Relaxed structures: I4/mmm Sr3Ti2O7(001) on F-43m ZnS(100)

2 cells of Sr3Ti2O7(001) on 2 of ZnS(100), with [110] along [001]; the film is strained by −2.5% and −2.5% in the plane and +1.9% along its normal. The learned potential PET-MAD placed the film on the substrate, for up to three pairs of terminations. DFT then relaxed up to 6 Å on each side of the interface, with the rest of the substrate held and the rest of the film rigid, and the same atoms of each slab alone.

The interface (28 O, 14 S, 12 Sr, 8 Ti and 14 Zn atoms), relaxed in r2SCAN+rVV10:
76
Lattice="3.7975 3.7975 0 -3.7975 3.7975 0 0 0 51.2" pbc="T T F"
Zn 1.893 1.901 6.86
S -0.215 1.901 7.061
S 0.205 5.699 7.057
Zn -0.002 0.001 8.447
Zn -0.002 3.801 8.447
S -1.901 3.815 9.799
S 1.896 3.783 9.798
Zn -1.898 1.899 11.138
Zn 1.899 1.901 11.159
S 0 1.899 12.481
S 0 5.696 12.481
Zn 0 0 13.824
Zn 0 3.797 13.824
S -1.899 3.798 15.166
S 1.899 3.797 15.166
Zn -1.899 1.899 16.509
Zn 1.899 1.899 16.509
S 0 1.899 17.852
S 0 5.696 17.852
Zn 0.009 3.797 19.187
Zn 3.782 3.797 19.196
S -1.897 3.796 20.51
S 1.888 3.795 20.544
Zn -1.889 1.924 21.867
Zn -1.889 5.667 21.868
S -0.007 1.74 23.242
S -0.006 5.848 23.243
Zn 0.238 3.794 24.01
O 0.495 3.789 25.925
Sr -1.435 1.879 26.091
O -3.259 3.801 26.13
Sr -1.426 5.726 26.1
O 0.786 1.907 28.048
O -1.386 3.485 28.038
Ti -3.302 3.796 27.965
O 2.376 4.076 28.006
O 0.195 5.673 28.026
Ti 0.482 3.793 28.092
Sr -1.402 1.888 30.049
O 0.5 3.797 30.016
O -3.305 3.788 30.057
Sr -1.404 5.691 30.053
O 0.495 1.892 32.026
Ti -3.302 3.791 32.049
O -1.403 3.79 32.025
Ti 0.496 3.791 32.049
O 2.394 3.79 32.025
O 0.495 5.69 32.026
Sr -1.403 1.892 33.882
Sr -1.403 5.69 33.882
O -3.302 3.791 34.045
O 0.495 3.791 34.045
O -1.403 1.892 36.384
O -1.403 5.689 36.384
Sr -3.302 3.791 36.546
Sr 0.495 3.791 36.546
Ti -1.403 1.892 38.38
O 0.496 1.892 38.405
O -1.405 3.791 38.403
O 2.393 3.791 38.403
Ti -1.403 5.69 38.38
O 0.496 5.689 38.405
O -1.403 1.891 40.377
Sr -3.299 3.791 40.366
Sr 0.498 3.791 40.366
O -1.403 5.689 40.377
Ti -1.402 1.892 42.408
O 0.495 1.89 42.373
O -1.404 3.789 42.374
O 2.394 3.789 42.374
Ti -1.402 5.689 42.408
O 0.496 5.687 42.373
Sr -3.299 3.792 44.188
Sr 0.499 3.792 44.188
O -1.403 1.89 44.355
O -1.403 5.688 44.355

The strained slab of I4/mmm Sr3Ti2O7(001) alone (28 O, 12 Sr and 8 Ti atoms), relaxed in r2SCAN+rVV10:
48
Lattice="3.7975 3.7975 0 -3.7975 3.7975 0 0 0 32" pbc="T T F"
O -3.307 3.791 6.85
O 0.491 3.789 6.85
Sr -1.411 1.891 6.972
Sr -1.41 5.689 6.972
O 0.778 1.891 8.837
O -1.408 3.504 8.836
Ti -3.308 3.791 8.803
Ti 0.489 3.79 8.803
O 2.39 4.075 8.837
O 0.206 5.689 8.835
O -3.307 3.79 10.828
O 0.49 3.791 10.828
Sr -1.409 1.891 10.858
Sr -1.408 5.688 10.857
O 0.489 1.891 12.816
Ti -3.307 3.79 12.839
O -1.409 3.79 12.815
Ti 0.49 3.79 12.839
O 2.389 3.79 12.815
O 0.489 5.689 12.816
Sr -1.409 1.892 14.672
Sr -1.409 5.689 14.672
O -3.307 3.79 14.835
O 0.49 3.79 14.835
O -1.409 1.891 17.174
O -1.409 5.689 17.174
Sr -3.308 3.79 17.336
Sr 0.49 3.79 17.336
Ti -1.409 1.891 19.169
O 0.49 1.891 19.195
O -1.41 3.79 19.192
O 2.387 3.79 19.192
Ti -1.409 5.689 19.169
O 0.49 5.689 19.195
O -1.409 1.891 21.167
Sr -3.305 3.79 21.156
Sr 0.493 3.79 21.156
O -1.409 5.688 21.167
Ti -1.407 1.891 23.198
O 0.49 1.889 23.163
O -1.409 3.789 23.163
O 2.388 3.789 23.163
Ti -1.407 5.689 23.198
O 0.49 5.687 23.163
Sr -3.304 3.792 24.978
Sr 0.493 3.792 24.978
O -1.409 1.89 25.145
O -1.409 5.687 25.145

The interface (28 O, 14 S, 12 Sr, 8 Ti and 14 Zn atoms), relaxed in r2SCAN+rVV10:
76
Lattice="3.7975 3.7975 0 -3.7975 3.7975 0 0 0 53.76" pbc="T T F"
S -0.004 1.899 6.854
Zn -0.004 0.452 8.463
Zn -0.002 3.349 8.462
S -1.901 3.801 9.725
S 1.893 3.801 9.727
Zn -1.876 5.699 11.079
Zn 1.87 5.699 11.081
S -0.003 1.899 12.407
S -0.003 5.697 12.436
Zn 0 0 13.762
Zn 0 3.797 13.762
S -1.899 3.798 15.105
S 1.899 3.797 15.105
Zn -1.899 1.899 16.448
Zn 1.899 1.899 16.448
S 0 1.899 17.79
S 0 5.696 17.79
Zn 0 0 19.133
Zn 0 3.797 19.133
S -1.9 3.798 20.486
S 1.898 3.797 20.466
Zn 1.894 1.921 21.819
Zn 1.894 5.674 21.819
S -0.006 1.899 23.176
S -0.005 5.696 23.176
Zn -0.434 3.797 24.447
Zn -3.375 3.797 24.45
S -1.902 3.803 26.054
O -0.045 3.818 28.609
O 3.649 3.819 28.604
Sr 1.796 1.908 28.705
Sr 1.795 5.707 28.705
O 0.187 1.921 30.591
O -1.999 3.542 30.559
Ti -0.094 3.816 30.553
Ti 3.689 3.816 30.552
O 1.799 4.114 30.622
O -0.387 5.719 30.589
Sr 1.798 1.923 32.603
O -0.111 3.819 32.584
O 3.708 3.818 32.583
Sr 1.798 5.726 32.605
O -0.101 1.923 34.568
O -1.999 3.821 34.568
Ti -0.1 3.821 34.591
O 1.798 3.821 34.568
Ti 3.697 3.821 34.591
O -0.101 5.72 34.568
Sr 1.798 1.923 36.425
Sr 1.798 5.72 36.425
O -0.1 3.821 36.588
O 3.697 3.821 36.588
O 1.798 1.923 38.927
O 1.798 5.72 38.927
Sr -0.1 3.821 39.089
Sr 3.697 3.821 39.089
O -0.1 1.922 40.947
Ti 1.798 1.923 40.922
O -2.001 3.821 40.945
O 1.797 3.821 40.945
O -0.1 5.72 40.947
Ti 1.799 5.72 40.922
O 1.798 1.922 42.919
Sr -0.098 3.821 42.908
Sr 3.7 3.821 42.908
O 1.798 5.719 42.919
O -0.1 1.92 44.915
O -2 3.82 44.916
O 1.798 3.82 44.916
O -0.1 5.718 44.915
Ti 1.8 1.923 44.95
Ti 1.8 5.72 44.95
Sr -0.097 3.823 46.73
Sr 3.7 3.823 46.73
O 1.798 1.921 46.898
O 1.798 5.718 46.898
